Relaxed structures from a DFT study of Cl at the coincidence interface of Rh(111) with Ti(0001)

They can include metastable forms and reference structures, such as a clean host or a free molecule. Learned potentials proposed many of the starting structures, and made any amorphous part.

A slab (ClRh96Ti52, net moment 15.9 μB), relaxed in r2SCAN with the first 29 atoms held:
149
Lattice="10.749 0 0 -5.3745 9.3089 0 0 0 32.92" pbc="T T F"
Ti 9.1 0.612 13.345
Ti -0.865 3.447 13.334
Ti 2.001 4.011 13.334
Ti 4.849 4.749 13.345
Ti 0.08 6.211 13.334
Ti 5.78 7.66 13.281
Ti -1.983 8.309 13.345
Ti 1.156 1.181 13.366
Ti 4.026 1.808 13.354
Ti 6.964 2.796 13.354
Ti -2.893 5.595 13.366
Ti 2.954 6.894 13.366
Ti 0.976 9.066 13.354
Rh -0.889 2.148 15.394
Rh 1.826 2.3 15.398
Rh -2.259 4.455 15.398
Rh 0.405 4.557 15.369
Rh 3.139 4.639 15.394
Rh 5.879 4.569 15.435
Rh -3.647 6.913 15.39
Rh -1.033 6.882 15.394
Rh 1.649 6.914 15.398
Rh 4.472 6.888 15.39
Rh 3.054 9.119 15.435
Rh -4.983 9.178 15.39
Rh -2.342 9.291 15.435
Rh 7.153 2.127 15.521
Rh 4.511 2.305 15.521
Rh 0.302 9.237 15.521
Cl 9.078 0.517 4.595
Ti 10.734 0.014 6.42
Ti 8.66 2.183 6.44
Ti 2.467 8.614 6.418
Ti 2.868 0.72 6.499
Ti 3.705 3.588 6.511
Ti 6.624 4.302 6.497
Ti -1.267 5.034 6.529
Ti 1.642 5.766 6.522
Ti -3.306 7.21 6.509
Ti -0.391 7.888 6.525
Ti 5.735 1.473 6.623
Ti 0.845 2.916 6.618
Ti 4.553 6.412 6.604
Ti 9.086 0.504 8.636
Ti 1.226 1.165 8.682
Ti 4.045 1.922 8.715
Ti 7.045 2.671 8.71
Ti -0.878 3.359 8.701
Ti 2.104 4.133 8.714
Ti 4.976 4.718 8.696
Ti -2.946 5.53 8.671
Ti -0.018 6.204 8.692
Ti 2.862 6.988 8.683
Ti 5.795 7.694 8.679
Ti -2.038 8.382 8.675
Ti 0.858 9.07 8.703
Ti 10.706 0.036 11.042
Ti 4.542 6.43 11.043
Ti 2.829 0.711 11.069
Ti 5.773 1.456 11.11
Ti 8.644 2.168 11.079
Ti 0.803 2.868 11.085
Ti 3.723 3.57 11.097
Ti 6.626 4.371 11.069
Ti -1.261 5.062 11.092
Ti 1.671 5.752 11.096
Ti -3.288 7.203 11.053
Ti -0.395 7.921 11.089
Ti 2.518 8.588 11.056
Rh 8.499 1.429 17.714
Rh 0.43 1.467 17.683
Rh 3.104 1.491 17.711
Rh 5.781 1.454 17.749
Rh -0.917 3.767 17.689
Rh 1.753 3.805 17.689
Rh 4.444 3.82 17.715
Rh 7.153 3.753 17.712
Rh -2.28 6.082 17.683
Rh 0.385 6.098 17.689
Rh 3.072 6.122 17.683
Rh 5.794 6.108 17.683
Rh -3.629 8.447 17.683
Rh -0.973 8.421 17.715
Rh 1.714 8.425 17.711
Rh 4.431 8.426 17.683
Rh 1.757 0.681 19.881
Rh 4.431 0.679 19.898
Rh 7.127 0.671 19.898
Rh 9.826 0.669 19.88
Rh 0.417 3.003 19.879
Rh 3.101 3.021 19.887
Rh 5.787 3.009 19.898
Rh 8.48 2.991 19.887
Rh -0.943 5.325 19.879
Rh 1.747 5.341 19.879
Rh 4.439 5.348 19.88
Rh 7.125 5.326 19.881
Rh -2.295 7.653 19.881
Rh 0.39 7.657 19.887
Rh 3.089 7.663 19.881
Rh 5.782 7.66 19.878
Rh -0.932 2.23 22.082
Rh 1.751 2.23 22.083
Rh 4.437 2.232 22.088
Rh 7.129 2.229 22.088
Rh -2.279 4.556 22.082
Rh 0.408 4.557 22.078
Rh 3.093 4.56 22.082
Rh 5.782 4.562 22.086
Rh -3.624 6.884 22.084
Rh -0.937 6.88 22.082
Rh 1.751 6.883 22.082
Rh 4.439 6.885 22.084
Rh -4.966 9.21 22.085
Rh -2.284 9.208 22.086
Rh 0.406 9.208 22.088
Rh 3.1 9.209 22.086
Rh 0.407 1.453 24.266
Rh 3.093 1.453 24.265
Rh 5.781 1.454 24.264
Rh 8.47 1.453 24.264
Rh -0.938 3.78 24.264
Rh 1.75 3.782 24.264
Rh 4.436 3.783 24.264
Rh 7.124 3.782 24.265
Rh -2.283 6.107 24.265
Rh 0.405 6.108 24.264
Rh 3.093 6.11 24.266
Rh 5.78 6.11 24.268
Rh -3.625 8.434 24.269
Rh -0.939 8.434 24.264
Rh 1.75 8.435 24.265
Rh 4.438 8.435 24.268
Rh 1.756 0.677 26.421
Rh 4.442 0.677 26.419
Rh 7.128 0.679 26.419
Rh 9.817 0.68 26.42
Rh 0.412 3.006 26.418
Rh 3.097 3.005 26.419
Rh 5.783 3.005 26.419
Rh 8.472 3.005 26.418
Rh -0.933 5.33 26.418
Rh 1.753 5.333 26.418
Rh 4.439 5.333 26.421
Rh 7.127 5.331 26.421
Rh -2.276 7.657 26.421
Rh 0.41 7.659 26.418
Rh 3.097 7.662 26.421
Rh 5.785 7.66 26.423

A slab (ClRh96Ti52, net moment 14.1 μB), relaxed in r2SCAN with the first 29 atoms held:
149
Lattice="10.749 0 0 -5.3745 9.3089 0 0 0 32.92" pbc="T T F"
Ti 9.1 0.612 13.345
Ti -0.865 3.447 13.334
Ti 2.001 4.011 13.334
Ti 4.849 4.749 13.345
Ti 0.08 6.211 13.334
Ti 5.78 7.66 13.281
Ti -1.983 8.309 13.345
Ti 1.156 1.181 13.366
Ti 4.026 1.808 13.354
Ti 6.964 2.796 13.354
Ti -2.893 5.595 13.366
Ti 2.954 6.894 13.366
Ti 0.976 9.066 13.354
Rh -0.889 2.148 15.394
Rh 1.826 2.3 15.398
Rh -2.259 4.455 15.398
Rh 0.405 4.557 15.369
Rh 3.139 4.639 15.394
Rh 5.879 4.569 15.435
Rh -3.647 6.913 15.39
Rh -1.033 6.882 15.394
Rh 1.649 6.914 15.398
Rh 4.472 6.888 15.39
Rh 3.054 9.119 15.435
Rh -4.983 9.178 15.39
Rh -2.342 9.291 15.435
Rh 7.153 2.127 15.521
Rh 4.511 2.305 15.521
Rh 0.302 9.237 15.521
Ti 10.731 0.024 6.501
Ti 2.888 0.735 6.497
Ti 5.779 1.454 6.527
Ti 8.659 2.181 6.521
Ti 0.811 2.888 6.524
Ti 3.709 3.585 6.522
Ti 6.602 4.317 6.496
Ti -1.245 5.039 6.523
Ti 1.647 5.744 6.522
Ti 4.541 6.457 6.502
Ti -3.31 7.191 6.502
Ti -0.406 7.904 6.523
Ti 2.472 8.619 6.497
Ti 9.085 0.505 8.674
Ti 1.243 1.201 8.67
Ti 4.118 1.908 8.694
Ti 7.003 2.665 8.694
Ti -0.842 3.361 8.692
Ti 2.063 4.076 8.692
Ti 4.948 4.791 8.675
Ti -2.92 5.509 8.669
Ti -0.007 6.232 8.693
Ti 2.89 6.96 8.67
Ti 5.779 7.66 8.665
Ti -2.071 8.374 8.675
Ti 0.842 9.098 8.694
Ti -3.292 7.199 11.05
Ti 10.715 0.035 11.05
Ti 2.833 0.718 11.065
Ti 5.779 1.455 11.113
Ti 8.638 2.177 11.087
Ti 0.798 2.865 11.09
Ti 3.725 3.567 11.087
Ti 6.617 4.372 11.063
Ti -1.257 5.062 11.09
Ti 1.675 5.743 11.09
Ti 4.542 6.437 11.05
Ti -0.397 7.926 11.088
Ti 2.514 8.58 11.064
Rh 8.499 1.43 17.714
Rh 0.43 1.466 17.682
Rh 3.104 1.491 17.711
Rh 5.782 1.454 17.749
Rh -0.918 3.766 17.69
Rh 1.753 3.807 17.689
Rh 4.445 3.819 17.716
Rh 7.153 3.753 17.712
Rh -2.28 6.082 17.683
Rh 0.386 6.097 17.691
Rh 3.07 6.121 17.683
Rh 5.794 6.108 17.683
Rh -3.629 8.447 17.682
Rh -0.973 8.421 17.714
Rh 1.714 8.426 17.712
Rh 4.431 8.426 17.683
Rh 1.757 0.68 19.881
Rh 4.433 0.68 19.9
Rh 7.126 0.673 19.901
Rh 9.824 0.67 19.882
Rh 0.414 3 19.879
Rh 3.104 3.018 19.888
Rh 5.788 3.009 19.901
Rh 8.478 2.991 19.89
Rh -0.948 5.324 19.879
Rh 1.747 5.341 19.867
Rh 4.444 5.347 19.88
Rh 7.125 5.325 19.883
Rh -2.296 7.653 19.88
Rh 0.388 7.661 19.888
Rh 3.09 7.668 19.881
Rh 5.782 7.66 19.877
Rh -0.928 2.234 22.086
Rh 1.751 2.233 22.081
Rh 4.434 2.236 22.093
Rh 7.129 2.23 22.088
Rh -2.274 4.557 22.087
Rh 0.415 4.561 22.066
Rh 3.085 4.564 22.071
Rh 5.776 4.563 22.09
Rh -3.625 6.883 22.083
Rh -0.936 6.879 22.081
Rh 1.75 6.875 22.071
Rh 4.437 6.884 22.083
Rh -4.967 9.21 22.083
Rh -2.283 9.209 22.084
Rh 0.408 9.204 22.092
Rh 3.097 9.204 22.09
Rh 0.406 1.452 24.262
Rh 3.094 1.453 24.261
Rh 5.783 1.455 24.261
Rh 8.468 1.455 24.26
Rh -0.954 3.771 24.293
Rh 1.75 3.782 24.255
Rh 4.453 3.773 24.295
Rh 7.124 3.78 24.262
Rh -2.285 6.107 24.261
Rh 0.405 6.108 24.254
Rh 3.092 6.11 24.256
Rh 5.78 6.109 24.264
Rh -3.626 8.435 24.263
Rh -0.939 8.435 24.26
Rh 4.437 8.437 24.265
Rh 1.75 8.454 24.295
Rh 1.755 0.678 26.418
Rh 4.41 0.659 26.41
Rh 9.849 0.662 26.412
Rh 0.425 3.007 26.415
Rh 3.083 3.009 26.414
Rh -0.925 5.341 26.415
Rh 1.752 5.333 26.41
Rh 4.43 5.344 26.417
Rh 7.126 5.368 26.412
Rh 0.404 7.645 26.414
Rh 3.102 7.649 26.419
Rh -2.275 7.657 26.417
Rh 5.784 7.66 26.419
Rh 7.129 0.63 26.454
Rh 5.741 3.03 26.456
Rh 8.514 3.029 26.452
Cl 7.122 2.229 28.288

A slab (ClRh95Ti52, net moment 12.9 μB), relaxed in r2SCAN with the first 29 atoms held:
148
Lattice="10.749 0 0 -5.3745 9.3089 0 0 0 32.92" pbc="T T F"
Ti 9.1 0.612 13.345
Ti -0.865 3.447 13.334
Ti 2.001 4.011 13.334
Ti 4.849 4.749 13.345
Ti 0.08 6.211 13.334
Ti 5.78 7.66 13.281
Ti -1.983 8.309 13.345
Ti 1.156 1.181 13.366
Ti 4.026 1.808 13.354
Ti 6.964 2.796 13.354
Ti -2.893 5.595 13.366
Ti 2.954 6.894 13.366
Ti 0.976 9.066 13.354
Rh -0.889 2.148 15.394
Rh 1.826 2.3 15.398
Rh -2.259 4.455 15.398
Rh 0.405 4.557 15.369
Rh 3.139 4.639 15.394
Rh 5.879 4.569 15.435
Rh -3.647 6.913 15.39
Rh -1.033 6.882 15.394
Rh 1.649 6.914 15.398
Rh 4.472 6.888 15.39
Rh 3.054 9.119 15.435
Rh -4.983 9.178 15.39
Rh -2.342 9.291 15.435
Rh 7.153 2.127 15.521
Rh 4.511 2.305 15.521
Rh 0.302 9.237 15.521
Cl 4.126 8.136 4.66
Ti 0.022 0.051 6.433
Ti 4.544 6.418 6.432
Ti 2.433 8.634 6.433
Ti 2.873 0.737 6.518
Ti 5.785 1.439 6.54
Ti 0.81 2.858 6.538
Ti 3.72 3.598 6.541
Ti 6.575 4.332 6.515
Ti -1.243 5.04 6.526
Ti -0.381 7.919 6.54
Ti 8.646 2.25 6.588
Ti 1.596 5.699 6.587
Ti -3.244 7.163 6.563
Ti 9.095 0.488 8.637
Ti 2.9 6.973 8.635
Ti 5.759 7.661 8.624
Ti 1.219 1.18 8.688
Ti 4.122 1.906 8.698
Ti 6.961 2.674 8.718
Ti -0.802 3.394 8.717
Ti 2.069 4.038 8.716
Ti 4.936 4.827 8.691
Ti -2.912 5.457 8.694
Ti -0.053 6.252 8.717
Ti -2.046 8.397 8.698
Ti 0.872 9.095 8.71
Ti 10.711 0.027 11.038
Ti 4.539 6.447 11.039
Ti -3.296 7.199 11.044
Ti 2.832 0.725 11.069
Ti 5.774 1.449 11.118
Ti 8.639 2.173 11.081
Ti 0.799 2.862 11.098
Ti 3.732 3.566 11.091
Ti 6.612 4.373 11.072
Ti -1.258 5.064 11.1
Ti 1.678 5.746 11.084
Ti -0.396 7.929 11.095
Ti 2.522 8.579 11.051
Rh 8.499 1.429 17.715
Rh 0.429 1.467 17.683
Rh 3.104 1.491 17.709
Rh 5.781 1.453 17.747
Rh -0.918 3.766 17.706
Rh 1.753 3.805 17.689
Rh 4.444 3.82 17.712
Rh 7.153 3.753 17.712
Rh -2.281 6.082 17.684
Rh 0.384 6.098 17.689
Rh 3.072 6.122 17.681
Rh 5.793 6.108 17.682
Rh -3.63 8.447 17.68
Rh -0.973 8.422 17.713
Rh 1.713 8.425 17.709
Rh 4.431 8.425 17.681
Rh 1.76 0.68 19.879
Rh 4.432 0.68 19.902
Rh 7.125 0.669 19.895
Rh 9.826 0.669 19.878
Rh 0.42 3.002 19.888
Rh 3.103 3.02 19.885
Rh 5.784 3.008 19.896
Rh 8.476 2.989 19.897
Rh -0.942 5.329 19.888
Rh 1.747 5.341 19.877
Rh 4.439 5.348 19.877
Rh 7.125 5.326 19.88
Rh -2.295 7.655 19.878
Rh 0.39 7.66 19.885
Rh 3.088 7.664 19.878
Rh 5.782 7.66 19.875
Rh -0.932 2.226 22.091
Rh 1.751 2.231 22.074
Rh 4.437 2.226 22.092
Rh 7.129 2.23 22.081
Rh -2.282 4.558 22.09
Rh 0.41 4.558 22.086
Rh 3.094 4.557 22.078
Rh 5.781 4.56 22.082
Rh -3.622 6.886 22.08
Rh -0.938 6.879 22.073
Rh 1.749 6.885 22.078
Rh 4.44 6.885 22.08
Rh -4.963 9.211 22.081
Rh -2.279 9.211 22.09
Rh 0.401 9.211 22.092
Rh 3.098 9.209 22.082
Rh 3.122 1.438 24.306
Rh 5.754 1.439 24.305
Rh 0.416 1.455 24.255
Rh 8.461 1.455 24.252
Rh -0.938 3.78 24.259
Rh 1.753 3.773 24.252
Rh 4.437 3.769 24.26
Rh 7.122 3.774 24.254
Rh -2.277 6.114 24.254
Rh 0.399 6.116 24.252
Rh 3.094 6.111 24.256
Rh 5.781 6.11 24.258
Rh -3.612 8.442 24.265
Rh 1.739 8.443 24.262
Rh 4.439 8.436 24.259
Rh -0.938 8.466 24.305
Rh 1.722 0.678 26.396
Rh 7.16 0.677 26.393
Rh 9.816 0.68 26.413
Rh 0.414 3.005 26.409
Rh 3.081 3.035 26.393
Rh 5.798 3.034 26.393
Rh 8.468 3.002 26.41
Rh -0.934 5.334 26.409
Rh 1.751 5.333 26.41
Rh 4.437 5.334 26.415
Rh 7.126 5.331 26.413
Rh -2.295 7.629 26.395
Rh 0.425 7.631 26.393
Rh 3.096 7.661 26.416
Rh 5.785 7.66 26.417

A slab (ClRh96Ti52, net moment 14 μB), relaxed in r2SCAN with the first 29 atoms held:
149
Lattice="10.749 0 0 -5.3745 9.3089 0 0 0 32.92" pbc="T T F"
Ti 9.1 0.612 13.345
Ti -0.865 3.447 13.334
Ti 2.001 4.011 13.334
Ti 4.849 4.749 13.345
Ti 0.08 6.211 13.334
Ti 5.78 7.66 13.281
Ti -1.983 8.309 13.345
Ti 1.156 1.181 13.366
Ti 4.026 1.808 13.354
Ti 6.964 2.796 13.354
Ti -2.893 5.595 13.366
Ti 2.954 6.894 13.366
Ti 0.976 9.066 13.354
Rh -0.889 2.148 15.394
Rh 1.826 2.3 15.398
Rh -2.259 4.455 15.398
Rh 0.405 4.557 15.369
Rh 3.139 4.639 15.394
Rh 5.879 4.569 15.435
Rh -3.647 6.913 15.39
Rh -1.033 6.882 15.394
Rh 1.649 6.914 15.398
Rh 4.472 6.888 15.39
Rh 3.054 9.119 15.435
Rh -4.983 9.178 15.39
Rh -2.342 9.291 15.435
Rh 7.153 2.127 15.521
Rh 4.511 2.305 15.521
Rh 0.302 9.237 15.521
Ti 10.732 0.024 6.501
Ti 2.888 0.734 6.496
Ti 5.779 1.454 6.527
Ti 8.659 2.181 6.521
Ti 0.812 2.887 6.523
Ti 3.709 3.585 6.522
Ti 6.603 4.317 6.496
Ti -1.245 5.039 6.523
Ti 1.647 5.744 6.522
Ti 4.542 6.457 6.501
Ti -3.31 7.19 6.501
Ti -0.406 7.904 6.522
Ti 2.473 8.619 6.496
Ti 9.085 0.505 8.674
Ti 1.243 1.201 8.67
Ti 4.118 1.907 8.694
Ti 7.003 2.665 8.695
Ti -0.842 3.361 8.692
Ti 2.063 4.076 8.692
Ti 4.948 4.791 8.675
Ti -2.92 5.508 8.669
Ti -0.007 6.233 8.692
Ti 2.89 6.959 8.669
Ti 5.779 7.66 8.664
Ti -2.071 8.374 8.674
Ti 0.842 9.098 8.694
Ti 10.716 0.035 11.05
Ti -3.292 7.199 11.049
Ti 2.834 0.718 11.065
Ti 5.779 1.454 11.114
Ti 8.638 2.177 11.088
Ti 0.798 2.865 11.09
Ti 3.725 3.567 11.088
Ti 6.617 4.372 11.064
Ti -1.257 5.063 11.09
Ti 1.675 5.743 11.09
Ti 4.542 6.437 11.05
Ti -0.397 7.926 11.088
Ti 2.514 8.58 11.063
Rh 8.499 1.43 17.716
Rh 0.43 1.467 17.683
Rh 3.104 1.491 17.711
Rh -0.918 3.766 17.688
Rh 1.753 3.806 17.687
Rh 4.445 3.82 17.713
Rh 7.153 3.754 17.713
Rh -2.281 6.082 17.683
Rh 0.384 6.098 17.687
Rh 3.071 6.122 17.68
Rh 5.794 6.109 17.684
Rh -3.629 8.448 17.683
Rh -0.974 8.421 17.714
Rh 1.713 8.426 17.71
Rh 4.431 8.426 17.683
Rh 5.781 1.454 17.751
Rh 1.757 0.68 19.884
Rh 4.428 0.678 19.898
Rh 7.126 0.67 19.896
Rh 9.83 0.668 19.88
Rh 0.419 3.003 19.878
Rh 3.099 3.022 19.886
Rh 5.785 3.011 19.896
Rh 8.481 2.993 19.886
Rh -0.942 5.327 19.878
Rh 1.747 5.342 19.877
Rh 7.125 5.331 19.881
Rh 4.438 5.351 19.879
Rh -2.296 7.654 19.883
Rh 0.388 7.656 19.886
Rh 3.09 7.662 19.88
Rh 5.783 7.661 19.88
Rh -0.934 2.232 22.077
Rh 1.751 2.23 22.086
Rh 4.44 2.235 22.082
Rh 7.129 2.23 22.094
Rh -2.279 4.553 22.077
Rh 0.407 4.557 22.074
Rh 3.094 4.561 22.078
Rh 5.782 4.56 22.08
Rh -3.624 6.88 22.087
Rh -0.938 6.881 22.085
Rh 1.751 6.885 22.078
Rh 4.44 6.886 22.088
Rh -4.97 9.213 22.088
Rh -2.279 9.211 22.089
Rh 0.41 9.211 22.082
Rh 3.098 9.211 22.08
Rh 0.418 1.45 24.277
Rh 8.477 1.45 24.255
Rh 3.084 1.451 24.276
Rh 5.774 1.451 24.255
Rh -0.935 3.783 24.259
Rh 1.751 3.783 24.257
Rh 4.435 3.785 24.259
Rh 7.124 3.791 24.256
Rh -2.281 6.12 24.277
Rh 0.405 6.109 24.257
Rh 3.093 6.111 24.259
Rh 5.779 6.121 24.28
Rh -3.624 8.435 24.252
Rh -0.947 8.429 24.275
Rh 1.751 8.434 24.26
Rh 4.447 8.429 24.281
Rh 4.47 0.695 26.405
Rh 7.129 0.681 26.41
Rh 9.789 0.698 26.407
Rh 0.408 3.019 26.412
Rh 3.102 3.019 26.414
Rh 5.785 3.005 26.409
Rh 8.471 3.006 26.41
Rh -0.925 5.323 26.413
Rh 1.753 5.335 26.413
Rh 4.431 5.325 26.415
Rh 7.127 5.299 26.407
Rh 0.422 7.658 26.414
Rh 3.086 7.661 26.416
Rh 1.755 0.704 26.469
Rh -2.255 7.646 26.467
Rh 5.765 7.65 26.471
Cl -3.619 8.439 28.34
